Relaxed surfaces of KN6Zr3Y2 (P-3m1)

Miller indices refer to the conventional cell with roughly a = 3.3 Å, c = 17.2 Å. A slab's termination, or an adsorbate's site, needn't be the most stable one. Unless it was free, the lattice is the bulk crystal's, which may come from another functional.

A (01-14) slab (5 K, 30 N, 10 Y and 15 Zr atoms), relaxed in r2SCAN+rVV10:
60
Lattice="3.326 0 0 0 20.817 0 0 0 25.907" pbc="T T F"
K 0 0.016 7.726
N 1.663 2.4 7.903
Zr 0 3.596 8.145
Y 0 7.002 8.105
N 1.663 5.451 8.162
N 1.663 8.891 8.195
Y 0 13.709 8.246
N 1.663 11.947 8.304
N 1.663 15.416 8.298
Zr 0 10.387 8.373
Zr 0 17.085 8.48
N 1.663 18.421 8.49
N 0 3.888 10.238
Zr 1.663 5.206 10.448
K 1.663 1.582 10.498
N 0 6.948 10.45
N 0 10.377 10.48
Y 1.663 8.591 10.562
Zr 1.663 12.029 10.633
N 0 13.583 10.582
N 0 17.066 10.573
Zr 1.663 18.842 10.61
Y 1.663 15.275 10.678
N 0 20.129 10.877
N 1.663 5.509 12.605
Zr 0 6.792 12.897
N 1.663 8.535 12.934
Y 0 10.243 12.919
N 1.663 11.969 12.872
K 0 3.188 12.954
Zr 0 13.597 12.954
N 1.663 15.225 13.035
Y 0 16.951 12.988
N 1.663 18.659 12.973
Zr 0 20.401 13.01
N 1.663 0.868 13.302
N 0 7.064 15.03
Y 1.663 11.919 15.229
Zr 1.663 8.352 15.297
N 0 10.127 15.334
N 0 13.611 15.325
Zr 1.663 15.164 15.274
Y 1.663 18.603 15.346
K 1.663 4.795 15.409
N 0 16.817 15.427
Zr 1.663 1.171 15.46
N 0 20.245 15.457
N 0 2.489 15.669
N 1.663 8.773 17.417
Zr 0 10.108 17.427
Zr 0 16.806 17.534
N 1.663 11.778 17.609
N 1.663 15.246 17.603
N 1.663 0.926 17.745
Y 0 13.484 17.661
N 1.663 18.303 17.712
Zr 0 2.781 17.762
Y 0 20.192 17.802
N 1.663 3.977 18.004
K 0 6.361 18.181

A (0001) slab (2 K, 12 N, 4 Y and 6 Zr atoms), relaxed in r2SCAN+rVV10:
24
Lattice="3.326 0 0 0 5.7607 0 0 0 32.898" pbc="T T F"
K 0 0.07 7.919
N 1.663 4.828 9.902
N 0 1.889 9.957
Zr 0 3.819 10.785
Zr 1.663 0.97 10.87
N 1.663 2.884 12.295
N 0 5.758 12.325
Y 0 1.923 13.675
Y 1.663 4.797 13.661
N 1.663 0.962 15.181
N 0 3.839 15.184
Zr 0 0 16.447
Zr 1.663 2.881 16.451
N 0 1.919 17.717
N 1.663 4.802 17.714
Y 1.663 0.957 19.223
Y 0 3.844 19.237
N 1.663 2.883 20.573
N 0 5.757 20.603
Zr 0 1.911 22.028
Zr 1.663 4.822 22.113
N 1.663 0.991 22.941
N 0 3.813 22.996
K 1.663 2.81 24.979

A (01-13) slab (8 K, 48 N, 16 Y and 24 Zr atoms), relaxed in r2SCAN+rVV10 with the first 38 atoms held:
96
Lattice="6.6519 0 0 -1.663 19.372 0 0 0 25.8717" pbc="T T F"
N 1.663 2.329 11.068
N 4.989 2.329 11.068
K 0 0 11.156
K 3.326 0 11.156
N 0 17.043 11.244
N 3.326 17.043 11.244
Zr 0 3.611 11.502
Zr 3.326 3.611 11.502
N 1.663 5.321 11.722
N 4.989 5.321 11.722
Y 0 7.008 11.954
Y 3.326 7.008 11.954
N 1.663 8.759 12.154
N 4.989 8.759 12.154
Zr 0 10.328 12.445
Zr 3.326 10.328 12.445
N 1.663 11.897 12.736
N 4.989 11.897 12.736
Y 0 13.649 12.936
Y 3.326 13.649 12.936
N 1.663 15.335 13.168
N 4.989 15.335 13.168
Zr 0 17.046 13.388
Zr 3.326 17.046 13.388
N 0 3.614 13.646
N 3.326 3.614 13.646
K 1.663 1.285 13.734
K 4.989 1.285 13.734
N 1.663 18.328 13.822
N 4.989 18.328 13.822
Zr 1.663 4.896 14.08
Zr 4.989 4.896 14.08
N 0 6.606 14.3
N 3.326 6.606 14.3
Y 1.663 8.293 14.532
Y 4.989 8.293 14.532
N 0 10.044 14.732
N 3.326 10.044 14.732
Y 0 11.43 7.671
N 1.508 12.902 8.106
N 5.143 12.902 8.106
K -0.001 18.219 8.148
K 3.325 18.147 8.187
Zr 3.326 14.345 8.441
Zr 0 14.481 8.491
N 0.002 1.12 8.615
N 3.324 1.119 8.615
N 1.718 15.754 8.687
N 4.933 15.754 8.687
Zr 1.663 2.285 8.985
Zr 4.988 2.278 8.984
N 0.001 4.133 9.23
N 3.326 4.134 9.228
Y 1.659 5.653 9.357
Y 4.993 5.651 9.357
N 0 7.512 9.692
N 3.326 7.538 9.678
Zr 1.683 8.986 10
Zr 4.969 8.986 10
N 0 10.601 9.952
N 3.326 10.514 10.237
Y 1.684 12.255 10.328
Y 4.968 12.255 10.328
N 3.326 14.02 10.517
N 0 14.092 10.582
Zr 1.66 15.822 10.803
Zr 4.992 15.822 10.803
Zr 1.653 11.555 14.942
Zr 4.999 11.555 14.942
N 3.326 13.153 15.294
N 0 13.206 15.379
Y 1.621 15.05 15.574
Y 5.031 15.05 15.574
N 0 16.64 15.623
Zr 1.632 18.429 15.918
Zr 5.019 18.43 15.918
N 3.326 16.544 16.133
N 1.662 4.98 16.238
N 4.99 4.981 16.238
N 1.663 0.235 16.291
N 4.989 0.199 16.282
Zr 0 6.291 16.445
Zr 3.326 6.285 16.441
K -0.004 2.556 16.661
K 3.329 2.554 16.662
N 1.665 7.884 16.838
N 4.987 7.884 16.838
Y 0 9.606 17.076
Y 3.326 9.558 17.072
N 1.637 11.302 17.255
N 5.015 11.302 17.255
Zr 3.326 12.759 17.351
Zr 0 12.925 17.452
N 1.794 14.244 17.802
N 4.858 14.244 17.802
Y 3.326 15.752 18.241

A (01-13) slab (8 K, 48 N, 16 Y and 24 Zr atoms), relaxed in r2SCAN+rVV10:
96
Lattice="6.6519 0 0 -1.663 19.372 0 0 0 25.8717" pbc="T T F"
Zr 0 8.145 7.912
N 1.485 9.449 8.157
N 5.167 9.449 8.157
Y 3.326 10.991 8.246
Y 0 11.235 8.333
N 1.713 12.765 8.583
N 4.939 12.765 8.583
K 0 18.145 8.654
K 3.326 18.119 8.671
Zr 0 14.433 8.993
Zr 3.326 14.357 8.987
N 0.001 1.071 9.113
N 3.325 1.065 9.122
N 1.661 15.703 9.173
N 4.991 15.703 9.172
Zr 1.664 2.224 9.488
Zr 4.988 2.221 9.487
N 3.326 4.061 9.709
N 0 4.059 9.76
Y 1.681 5.589 9.792
Y 4.971 5.588 9.792
N 0 7.508 9.925
N 3.326 7.49 10.202
Zr 1.726 9.017 10.364
Zr 4.926 9.017 10.364
N 0 10.645 10.639
N 3.326 10.588 10.569
Y 1.675 12.298 10.922
Y 4.977 12.298 10.922
N 0 14.06 11.047
N 3.326 14.06 11.069
Zr 1.673 15.838 11.336
Zr 4.979 15.838 11.336
N 1.668 2.296 11.598
N 4.984 2.295 11.598
K 1.663 19.345 11.629
K 4.988 19.347 11.628
N 0 17.04 11.745
N 3.326 17.05 11.728
Zr 0 3.58 11.933
Zr 3.326 3.566 11.95
N 1.652 5.323 12.172
N 5 5.323 12.172
Y 0 6.99 12.396
Y 3.326 6.957 12.438
N 1.661 8.739 12.616
N 4.991 8.739 12.616
Zr 0 10.34 12.927
Zr 3.326 10.317 12.944
N 1.665 11.918 13.256
N 4.987 11.918 13.256
Y 0 13.7 13.433
Y 3.326 13.667 13.476
N 1.674 15.334 13.7
N 4.978 15.334 13.7
Zr 0 17.091 13.922
Zr 3.326 17.076 13.939
N 0 3.607 14.143
N 3.326 3.617 14.127
K 1.663 1.312 14.243
K 4.989 1.31 14.244
N 1.658 18.361 14.274
N 4.994 18.362 14.274
Zr 1.653 4.819 14.535
Zr 4.999 4.819 14.536
N 0 6.596 14.803
N 3.326 6.597 14.824
Y 1.651 8.359 14.95
Y 5.001 8.359 14.95
N 3.326 10.012 15.233
N 0 10.068 15.302
Zr 1.6 11.64 15.508
Zr 5.052 11.64 15.508
N 0 13.167 15.67
N 3.326 13.149 15.947
Y 1.645 15.068 16.08
Y 5.007 15.069 16.08
N 3.326 16.598 16.111
N 0 16.596 16.162
Zr 1.662 18.433 16.384
Zr 4.989 18.435 16.385
N 1.664 0.219 16.749
N 1.665 4.954 16.699
N 4.987 4.954 16.699
N 4.988 0.214 16.759
Zr 3.326 6.224 16.879
Zr 0 6.3 16.885
K 0 2.538 17.201
K 3.326 2.512 17.218
N 1.613 7.892 17.289
N 5.039 7.892 17.289
Y 3.326 9.422 17.539
Y 0 9.666 17.626
N 1.841 11.208 17.714
N 4.811 11.208 17.714
Zr 3.326 12.512 17.96

A (01-13) slab (4 K, 24 N, 8 Y and 12 Zr atoms), relaxed in r2SCAN+rVV10 with the first 17 atoms held:
48
Lattice="3.326 0 0 -1.663 19.372 0 0 0 26.0474" pbc="T T F"
Y 1.663 8.293 11.244
N 0 10.044 11.444
Zr 1.663 11.613 11.735
N 0 13.182 12.026
Y 1.663 14.934 12.225
N 0 16.62 12.458
Zr 1.663 18.33 12.678
N 1.663 4.898 12.936
K 0 2.57 13.024
N 1.663 0.241 13.112
Zr 0 6.181 13.369
N 1.663 7.891 13.59
Y 0 9.578 13.822
N 1.663 11.329 14.022
Zr 0 12.898 14.313
N 1.663 14.467 14.603
Y 0 16.218 14.803
K 0 0.849 6.486
N 1.663 2.591 7.693
Zr 0 3.717 8.252
N 1.663 5.475 8.516
Y 0 7.025 8.658
N 1.663 8.858 8.951
Zr 0 10.332 9.322
N 1.663 11.88 9.461
Y 0 13.618 9.667
N 1.663 15.304 9.932
K 1.663 1.183 10.192
N 0 3.629 10.344
Zr 0 16.924 10.291
N 1.663 18.215 10.519
Zr 1.663 4.907 10.781
N 0 6.642 10.988
N 1.663 17.829 15.03
Zr 1.663 0.258 15.301
N 0 6.312 15.502
N 0 1.497 15.676
Zr 1.663 7.592 15.737
K 1.663 4.004 16.076
N 0 9.201 16.124
Y 1.663 10.889 16.373
N 0 12.615 16.571
Zr 1.663 14.178 16.731
N 0 15.598 17.084
Y 1.663 17.496 17.387
N 0 18.97 17.501
Zr 0 1.447 17.833
N 1.663 2.47 18.248

A (01-12) slab (4 K, 24 N, 8 Y and 12 Zr atoms), relaxed in r2SCAN+rVV10:
48
Lattice="3.326 0 0 0 18.27 0 0 0 28.7439" pbc="T T F"
N 1.663 2.569 7.922
Zr 0 3.573 8.409
N 1.663 5.348 9.034
Y 0 6.824 9.35
K 1.663 0.89 9.814
N 1.663 8.599 9.919
N 0 3.196 10.549
Zr 0 10.003 10.469
N 1.663 11.521 10.8
Zr 1.663 4.4 11.067
Y 0 13.219 11.21
N 0 6.109 11.636
N 1.663 14.861 11.715
Y 1.663 7.68 12.105
Zr 0 16.381 12.362
N 0 9.426 12.476
N 1.663 17.694 12.687
K 0 1.765 12.907
Zr 1.663 10.979 13.067
N 1.663 4.117 13.289
N 0 12.495 13.428
Zr 0 5.272 13.838
Y 1.663 14.072 13.96
N 1.663 6.996 14.383
N 0 15.815 14.361
Y 0 8.74 14.784
Zr 1.663 17.539 14.906
N 1.663 10.316 15.316
N 0 0.424 15.455
Zr 0 11.832 15.677
K 1.663 2.776 15.837
N 0 5.117 16.057
N 1.663 13.385 16.268
Zr 1.663 6.43 16.382
Y 0 15.131 16.638
N 0 7.95 17.029
N 1.663 16.702 17.108
Y 1.663 9.592 17.534
Zr 0 0.141 17.677
N 0 11.29 17.944
N 1.663 1.345 18.195
Zr 1.663 12.808 18.275
N 0 14.212 18.825
K 0 3.651 18.929
Y 1.663 15.987 19.394
N 0 17.463 19.71
Zr 1.663 0.969 20.335
N 0 1.972 20.822
